Relaxed structures: Pnma ZrGe(010) on Pnma HfSi(210)

3 cells of ZrGe(010) on 2 of HfSi(210), with [001] along [001]; the film is strained by −3.4% and −4.2% in the plane and +4.1% along its normal. The learned potential PET-MAD placed the film on the substrate, for up to three pairs of terminations. DFT then relaxed up to 6 Å on each side of the interface, with the rest of the substrate held and the rest of the film rigid, and the same atoms of each slab alone.

The interface (36 Ge, 40 Hf, 40 Si and 36 Zr atoms), relaxed in r2SCAN+rVV10:
152
Lattice="5.2181 0 0 0 20.3514 0 0 0 38.4" pbc="T T F"
Si 0.746 1.975 7.544
Si 1.861 7.062 7.545
Si 0.746 12.151 7.544
Si 1.861 17.238 7.545
Hf 1.977 4.423 7.962
Hf 0.631 9.511 7.959
Hf 1.977 14.598 7.962
Hf 0.631 19.687 7.959
Si 4.539 3.779 8.289
Si 3.287 8.866 8.287
Si 4.539 13.955 8.289
Si 3.287 19.042 8.287
Hf 3.273 1.397 8.424
Hf 4.551 6.487 8.425
Hf 3.273 11.573 8.424
Hf 4.551 16.663 8.425
Si 0.672 4.719 10.223
Si 1.933 9.806 10.221
Si 0.672 14.895 10.223
Si 1.933 19.982 10.221
Hf 0.642 2.029 10.347
Hf 1.966 7.115 10.348
Hf 0.642 12.205 10.347
Hf 1.966 17.291 10.348
Hf 3.24 4.082 10.865
Hf 4.585 9.172 10.862
Hf 3.24 14.257 10.865
Hf 4.585 19.347 10.862
Si 3.332 1.397 11.063
Si 4.494 6.486 11.064
Si 3.332 11.573 11.063
Si 4.494 16.662 11.064
Si 1.883 2.333 12.736
Si 0.726 7.421 12.736
Si 1.883 12.509 12.736
Si 0.726 17.596 12.736
Hf 0.654 4.73 12.896
Hf 1.955 9.818 12.896
Hf 0.654 14.906 12.896
Hf 1.955 19.994 12.896
Hf 4.564 1.721 13.407
Hf 3.263 6.809 13.407
Hf 4.564 11.897 13.407
Hf 3.263 16.985 13.407
Si 3.335 4.119 13.568
Si 4.492 9.207 13.568
Si 3.335 14.294 13.568
Si 4.492 19.382 13.568
Si 0.763 -0.001 15.261
Si 1.889 5.091 15.32
Si 0.661 10.185 15.253
Si 1.886 15.263 15.265
Hf 2.017 2.407 15.439
Hf 0.612 7.493 15.441
Hf 1.9 12.579 15.418
Hf 0.672 17.671 15.443
Hf 3.176 9.557 15.868
Hf 3.306 19.747 15.905
Hf 4.577 4.476 15.978
Hf 4.562 14.655 15.956
Si 4.572 1.777 16.109
Si 3.265 6.876 16.113
Si 4.419 11.969 16.086
Si 3.301 17.048 16.079
Si 0.836 2.722 17.841
Si 0.621 12.904 17.82
Hf 0.816 0.033 17.93
Hf 0.463 10.254 17.917
Hf 2.01 15.226 17.95
Si 1.723 7.827 17.987
Si 1.957 17.915 18.029
Hf 2.035 5.159 18.104
Hf 4.638 17.344 18.301
Hf 4.41 7.337 18.43
Hf 3.139 12.265 18.447
Hf 3.401 2.023 18.497
Si 3.058 9.664 18.462
Si 3.519 19.704 18.546
Si 4.712 4.553 18.701
Si 4.614 14.735 18.779
Ge 2.337 0.146 20.537
Ge 4.181 10.3 20.495
Zr 0.936 2.619 20.557
Ge 3.465 3.663 20.649
Ge 2.806 6.686 20.61
Zr 0.308 12.801 20.571
Ge 2.903 13.967 20.592
Zr 1.533 9.296 20.695
Zr 1.093 16.176 20.775
Ge 3.671 17.046 20.788
Zr 4.963 19.59 20.844
Zr 0.185 5.893 20.955
Zr 2.849 11.862 22.547
Zr 3.687 1.67 22.629
Zr 3.981 8.405 22.633
Ge 1.015 0.814 22.734
Ge 0.33 10.93 22.674
Ge 1.214 14.274 22.74
Ge 0.138 4.035 22.822
Zr 2.677 5.024 22.846
Ge 1.286 7.527 22.787
Ge 0.069 17.696 22.778
Zr 2.559 18.669 22.764
Zr 3.884 15.193 22.851
Ge 3.83 10.307 24.681
Ge 2.715 0.161 24.755
Zr 1.243 2.598 24.834
Ge 3.772 3.477 24.772
Zr 0.086 5.994 24.773
Ge 2.803 6.947 24.758
Zr 1.307 9.416 24.766
Zr 0.097 12.764 24.767
Ge 2.771 13.632 24.752
Zr 1.246 16.163 24.771
Ge 3.748 17.115 24.766
Zr 0.015 19.595 24.778
Ge 1.173 0.742 26.789
Zr 3.877 1.647 26.78
Ge 0.151 4.135 26.792
Zr 2.665 5.039 26.781
Ge 1.173 7.525 26.789
Zr 3.877 8.431 26.78
Ge 0.151 10.918 26.792
Zr 2.665 11.823 26.781
Ge 1.173 14.309 26.789
Zr 3.877 15.215 26.78
Ge 0.151 17.702 26.792
Zr 2.665 18.607 26.781
Ge 2.726 0.139 28.779
Zr 1.285 2.622 28.799
Ge 3.815 3.534 28.779
Zr 0.04 6.013 28.799
Ge 2.726 6.923 28.779
Zr 1.285 9.406 28.799
Ge 3.815 10.318 28.779
Zr 0.04 12.797 28.799
Ge 2.726 13.707 28.779
Zr 1.285 16.189 28.799
Ge 3.815 17.102 28.779
Zr 0.04 19.581 28.799
Zr 3.989 1.613 30.649
Zr 3.989 8.397 30.649
Zr 3.989 15.181 30.649
Zr 2.545 5.004 30.655
Zr 2.545 11.788 30.655
Zr 2.545 18.572 30.655
Ge 1.375 0.728 30.917
Ge 5.164 4.117 30.92
Ge 1.375 7.511 30.917
Ge 5.164 10.901 30.92
Ge 1.375 14.295 30.917
Ge 5.164 17.684 30.92

The strained slab of Pnma ZrGe(010) alone (36 Ge and 36 Zr atoms), relaxed in r2SCAN+rVV10:
72
Lattice="5.2181 0 0 0 20.3514 0 0 0 24" pbc="T T F"
Ge 2.575 0.063 6.843
Ge 3.991 3.454 6.843
Ge 2.575 6.846 6.843
Ge 3.99 10.238 6.843
Ge 2.575 13.63 6.843
Ge 3.99 17.022 6.843
Zr 1.386 2.599 7.106
Zr 5.178 5.991 7.106
Zr 1.386 9.383 7.106
Zr 5.179 12.775 7.106
Zr 1.386 16.166 7.106
Zr 5.179 19.559 7.106
Zr 3.908 1.591 8.946
Zr 2.658 4.983 8.947
Zr 3.908 8.375 8.946
Zr 2.658 11.766 8.946
Zr 3.908 15.159 8.946
Zr 2.658 18.55 8.946
Ge 1.215 0.691 8.991
Ge 0.133 4.082 8.991
Ge 1.215 7.474 8.991
Ge 0.133 10.866 8.991
Ge 1.215 14.258 8.991
Ge 0.133 17.65 8.991
Ge 2.768 0.077 10.973
Zr 1.279 2.571 10.986
Ge 3.798 3.469 10.973
Zr 0.069 5.962 10.985
Ge 2.768 6.861 10.974
Zr 1.279 9.354 10.986
Ge 3.798 10.253 10.973
Zr 0.069 12.745 10.985
Ge 2.768 13.645 10.973
Zr 1.279 16.138 10.986
Ge 3.798 17.037 10.973
Zr 0.069 19.529 10.985
Ge 1.185 0.692 13.004
Zr 3.889 1.598 12.995
Ge 0.163 4.085 13.007
Zr 2.677 4.989 12.996
Ge 1.185 7.476 13.004
Zr 3.889 8.381 12.995
Ge 0.163 10.869 13.007
Zr 2.677 11.773 12.996
Ge 1.185 14.259 13.004
Zr 3.889 15.165 12.995
Ge 0.163 17.652 13.007
Zr 2.677 18.557 12.996
Ge 2.737 0.089 14.994
Zr 1.296 2.572 15.014
Ge 3.827 3.485 14.994
Zr 0.052 5.964 15.014
Ge 2.737 6.873 14.994
Zr 1.296 9.356 15.014
Ge 3.827 10.269 14.994
Zr 0.052 12.747 15.014
Ge 2.737 13.657 14.994
Zr 1.296 16.14 15.014
Ge 3.827 17.052 14.994
Zr 0.052 19.531 15.014
Zr 4.001 1.564 16.864
Zr 2.557 4.954 16.87
Zr 4.001 8.348 16.864
Zr 2.557 11.738 16.87
Zr 4.001 15.131 16.864
Zr 2.557 18.522 16.87
Ge 1.387 0.678 17.132
Ge 5.176 4.067 17.135
Ge 1.387 7.462 17.132
Ge 5.176 10.851 17.135
Ge 1.387 14.245 17.132
Ge 5.176 17.635 17.135

The interface (36 Ge, 40 Hf, 40 Si and 36 Zr atoms), relaxed in r2SCAN+rVV10:
152
Lattice="5.2181 0 0 0 20.3514 0 0 0 38.4" pbc="T T F"
Si 0.746 1.975 6.719
Si 1.861 7.062 6.719
Si 0.746 12.151 6.719
Si 1.861 17.238 6.719
Hf 1.977 4.423 7.136
Hf 0.631 9.511 7.133
Hf 1.977 14.598 7.136
Hf 0.631 19.687 7.133
Si 4.539 3.779 7.463
Si 3.287 8.866 7.461
Si 4.539 13.955 7.463
Si 3.287 19.042 7.461
Hf 3.273 1.397 7.599
Hf 4.551 6.487 7.6
Hf 3.273 11.573 7.599
Hf 4.551 16.663 7.6
Si 0.672 4.719 9.397
Si 1.933 9.806 9.396
Si 0.672 14.895 9.397
Si 1.933 19.982 9.396
Hf 0.642 2.029 9.521
Hf 1.966 7.115 9.523
Hf 0.642 12.205 9.521
Hf 1.966 17.291 9.523
Hf 3.24 4.082 10.039
Hf 4.585 9.172 10.036
Hf 3.24 14.257 10.039
Hf 4.585 19.347 10.036
Si 3.332 1.397 10.238
Si 4.494 6.486 10.239
Si 3.332 11.573 10.238
Si 4.494 16.662 10.239
Si 1.883 2.333 11.91
Si 0.726 7.421 11.91
Si 1.883 12.509 11.91
Si 0.726 17.596 11.91
Hf 0.654 4.73 12.071
Hf 1.955 9.818 12.071
Hf 0.654 14.906 12.071
Hf 1.955 19.994 12.071
Hf 4.564 1.721 12.581
Hf 3.263 6.809 12.581
Hf 4.564 11.897 12.581
Hf 3.263 16.985 12.581
Si 3.335 4.119 12.742
Si 4.492 9.207 12.742
Si 3.335 14.294 12.742
Si 4.492 19.382 12.742
Si 0.74 0 14.412
Si 1.88 5.083 14.416
Si 0.718 10.158 14.448
Si 1.884 15.256 14.458
Hf 1.998 2.394 14.601
Hf 0.622 7.487 14.601
Hf 1.945 12.563 14.603
Hf 0.654 17.659 14.629
Hf 4.569 4.492 15.113
Hf 4.557 14.634 15.121
Hf 3.28 19.736 15.079
Si 3.242 6.875 15.244
Hf 3.245 9.554 15.177
Si 4.568 1.789 15.28
Si 4.484 11.935 15.251
Si 3.313 17.037 15.294
Hf 0.812 0.067 17.047
Si 0.622 12.889 16.986
Si 0.761 2.745 17.128
Hf 1.907 5.171 17.07
Hf 0.604 10.228 17.141
Si 1.852 7.874 17.161
Hf 1.94 15.246 17.157
Si 1.958 17.926 17.195
Hf 4.523 7.27 17.441
Hf 3.151 12.227 17.52
Hf 3.351 2.061 17.624
Hf 4.629 17.333 17.608
Si 3.539 19.711 17.708
Si 4.501 4.516 17.848
Si 4.518 14.707 17.899
Si 3.281 9.61 18.113
Ge 3.098 6.119 19.392
Ge 2.401 0.395 19.617
Ge 2.896 13.883 19.63
Zr 0.28 12.845 19.705
Zr 0.461 5.914 19.892
Zr 5.024 19.819 19.907
Zr 3.937 8.505 21.088
Ge 0.137 17.699 21.438
Ge 0.238 10.86 21.483
Ge 1.306 7.768 21.587
Zr 2.768 11.921 21.628
Ge 1.273 14.518 21.592
Ge 1.104 1.038 21.697
Zr 3.774 1.78 21.723
Ge 0.243 4.035 21.666
Zr 3.959 15.321 21.699
Zr 2.619 18.789 21.697
Zr 2.788 5.125 21.83
Ge 3.865 10.324 23.545
Zr 0.168 6.117 23.639
Ge 2.885 7.125 23.576
Zr 0.115 12.846 23.615
Ge 2.803 13.778 23.64
Zr 1.28 16.285 23.636
Ge 3.804 17.218 23.638
Ge 2.762 0.231 23.695
Ge 3.891 3.634 23.724
Zr 1.319 9.508 23.669
Zr 0.073 19.653 23.654
Zr 1.347 2.727 23.77
Ge 1.202 0.839 25.674
Zr 3.903 1.759 25.677
Ge 0.175 4.232 25.674
Zr 2.693 5.154 25.676
Ge 1.202 7.623 25.674
Zr 3.903 8.543 25.677
Ge 0.175 11.016 25.674
Zr 2.693 11.938 25.676
Ge 1.202 14.407 25.674
Zr 3.903 15.327 25.677
Ge 0.175 17.8 25.674
Zr 2.693 18.722 25.676
Ge 2.745 0.258 27.669
Zr 1.283 2.717 27.736
Ge 3.828 3.619 27.661
Zr 0.058 6.125 27.68
Ge 2.745 7.041 27.669
Zr 1.283 9.501 27.736
Ge 3.828 10.402 27.661
Zr 0.058 12.909 27.68
Ge 2.745 13.825 27.669
Zr 1.283 16.285 27.736
Ge 3.828 17.186 27.661
Zr 0.058 19.692 27.68
Zr 3.932 1.734 29.593
Zr 2.675 5.112 29.592
Zr 3.932 8.518 29.593
Zr 2.675 11.896 29.592
Zr 3.932 15.301 29.593
Zr 2.675 18.68 29.592
Ge 0.099 4.46 29.84
Ge 0.099 11.243 29.84
Ge 0.099 18.027 29.84
Ge 1.238 0.699 29.869
Ge 1.238 7.483 29.869
Ge 1.238 14.267 29.869
Zr 1.344 2.783 31.438
Zr 1.344 9.567 31.438
Zr 1.344 16.351 31.438
Ge 3.923 3.565 31.749
Ge 3.923 10.349 31.749
Ge 3.923 17.132 31.749

The strained slab of Pnma ZrGe(010) alone (36 Ge and 36 Zr atoms), relaxed in r2SCAN+rVV10:
72
Lattice="5.2181 0 0 0 20.3514 0 0 0 25.6" pbc="T T F"
Ge 2.75 0.083 6.719
Ge 2.75 6.867 6.719
Ge 2.75 13.651 6.719
Zr 0.103 6.082 6.976
Zr 0.103 12.866 6.976
Zr 0.103 19.65 6.976
Ge 1.327 0.961 8.62
Ge 0.224 4.053 8.619
Ge 1.328 7.744 8.621
Ge 0.224 10.837 8.619
Ge 1.327 14.529 8.62
Ge 0.224 17.621 8.619
Zr 3.984 1.642 8.835
Zr 3.984 8.426 8.835
Zr 3.984 15.21 8.835
Zr 2.743 5.077 8.862
Zr 2.743 11.861 8.862
Zr 2.743 18.645 8.862
Ge 2.822 0.167 10.798
Zr 1.331 2.634 10.776
Ge 3.865 3.555 10.785
Zr 0.147 6.026 10.75
Ge 2.822 6.951 10.798
Zr 1.331 9.418 10.776
Ge 3.865 10.339 10.785
Zr 0.147 12.809 10.75
Ge 2.822 13.735 10.798
Zr 1.331 16.202 10.776
Ge 3.865 17.122 10.785
Zr 0.147 19.593 10.75
Ge 1.234 0.765 12.796
Zr 3.936 1.685 12.799
Ge 0.208 4.158 12.796
Zr 2.726 5.08 12.797
Ge 1.234 7.548 12.796
Zr 3.936 8.469 12.799
Ge 0.208 10.941 12.796
Zr 2.726 11.864 12.797
Ge 1.234 14.332 12.796
Zr 3.936 15.252 12.799
Ge 0.208 17.725 12.796
Zr 2.726 18.647 12.797
Ge 2.777 0.183 14.79
Ge 3.86 3.544 14.783
Zr 0.091 6.05 14.802
Ge 2.777 6.967 14.79
Ge 3.86 10.328 14.783
Zr 0.091 12.834 14.802
Ge 2.777 13.751 14.79
Ge 3.86 17.112 14.783
Zr 0.091 19.618 14.802
Zr 1.315 2.643 14.857
Zr 1.315 9.427 14.857
Zr 1.315 16.21 14.857
Zr 3.965 1.659 16.715
Zr 2.708 5.038 16.713
Zr 3.965 8.443 16.715
Zr 2.708 11.822 16.713
Zr 3.965 15.227 16.715
Zr 2.708 18.605 16.713
Ge 1.271 0.625 16.991
Ge 0.132 4.385 16.962
Ge 1.271 7.409 16.991
Ge 0.132 11.169 16.962
Ge 1.271 14.193 16.991
Ge 0.132 17.953 16.962
Zr 1.376 2.709 18.56
Zr 1.376 9.493 18.56
Zr 1.376 16.276 18.56
Ge 3.956 3.49 18.87
Ge 3.956 10.274 18.87
Ge 3.956 17.058 18.87
